Relaxed structures from a DFT study of SiCl3 adsorbed on Si-terminated HfSi(210) (axes b < c < a)

They can include metastable forms and reference structures, such as a clean host or a free molecule. Learned potentials proposed many of the starting structures, and made any amorphous part.

A slab (Cl3Hf24Si25), relaxed in rev-vdW-DF2 with the first 20 atoms held:
52
Lattice="11.48 0 0 -4.7718 9.3161 0 0 0 22.5" pbc="T T F"
Si 0.788 1.233 6
Si 4.815 4.577 6
Si -1.598 5.891 6
Si 2.429 9.235 6
Hf 9.566 1.217 6.156
Hf 3.223 2.393 6.156
Hf 7.18 5.875 6.156
Hf 0.837 7.051 6.156
Hf 6.514 2.595 6.669
Hf 0.172 3.771 6.669
Hf 4.129 7.253 6.669
Hf -2.214 8.428 6.669
Si 4.923 0.411 6.825
Si 8.95 3.754 6.825
Si 2.537 5.069 6.825
Si 6.564 8.412 6.825
Si 2.329 3.303 8.543
Si 7.395 4.618 8.543
Si -0.057 7.961 8.543
Si 5.009 9.276 8.543
Hf 2.307 9.283 8.743
Hf 0.735 1.111 8.758
Hf 4.69 4.611 8.764
Hf -1.647 5.774 8.751
Hf 4.035 1.349 9.248
Hf 9.177 2.487 9.245
Hf 1.643 5.995 9.215
Hf 6.8 7.133 9.238
Si 0.071 3.763 9.345
Si -2.312 8.428 9.349
Si 6.461 2.526 9.414
Si 4.079 7.177 9.392
Hf 2.242 3.37 11.179
Hf 7.375 4.558 11.192
Hf -0.159 8.014 11.169
Si 2.531 7.969 11.209
Hf 4.986 9.194 11.201
Si -2.525 6.753 11.331
Si -0.141 2.101 11.354
Si 4.957 3.344 11.381
Hf 1.591 0.105 11.632
Hf -0.801 4.762 11.614
Hf 6.76 1.209 11.808
Hf 4.34 5.943 11.793
Si 9.058 2.6 12.019
Si 1.561 5.891 12.013
Si 6.702 7.206 12.024
Si 3.972 1.223 12.065
Si 4.405 8.922 13.741
Cl 7.066 0.36 14.283
Cl 4.039 6.729 14.331
Cl 10.157 0.245 15.475

A slab (Cl3Hf24Si25), relaxed in rev-vdW-DF2 with the first 20 atoms held:
52
Lattice="11.48 0 0 -4.7718 9.3161 0 0 0 22.5" pbc="T T F"
Si 0.788 1.233 6
Si 4.815 4.577 6
Si -1.598 5.891 6
Si 2.429 9.235 6
Hf 9.566 1.217 6.156
Hf 3.223 2.393 6.156
Hf 7.18 5.875 6.156
Hf 0.837 7.051 6.156
Hf 6.514 2.595 6.669
Hf 0.172 3.771 6.669
Hf 4.129 7.253 6.669
Hf -2.214 8.428 6.669
Si 4.923 0.411 6.825
Si 8.95 3.754 6.825
Si 2.537 5.069 6.825
Si 6.564 8.412 6.825
Si 2.329 3.303 8.543
Si 7.395 4.618 8.543
Si -0.057 7.961 8.543
Si 5.009 9.276 8.543
Hf 2.299 9.275 8.747
Hf 0.738 1.114 8.764
Hf 4.694 4.619 8.75
Hf -1.649 5.775 8.77
Hf 4.024 1.357 9.177
Hf 1.648 6.004 9.232
Hf 9.182 2.479 9.263
Hf 6.794 7.147 9.25
Si 6.466 2.517 9.402
Si 0.076 3.766 9.356
Si 4.068 7.189 9.355
Si -2.315 8.433 9.398
Hf 2.255 3.358 11.165
Hf 7.392 4.533 11.195
Hf -0.15 7.995 11.188
Hf 5.008 9.185 11.197
Si 4.98 3.358 11.331
Si -2.533 6.727 11.344
Si 2.574 7.985 11.316
Si -0.126 2.07 11.362
Hf -0.78 4.749 11.643
Hf 4.358 5.912 11.627
Hf 1.623 0.084 11.812
Hf 6.723 1.229 11.816
Si 3.968 1.292 11.858
Si 1.631 5.86 12.033
Si 9.058 2.538 12.078
Si 6.666 7.175 12.063
Si -0.261 8.399 13.775
Cl 6.078 0.742 14.356
Cl -2.381 9.173 14.38
Cl 0.012 7.229 15.493
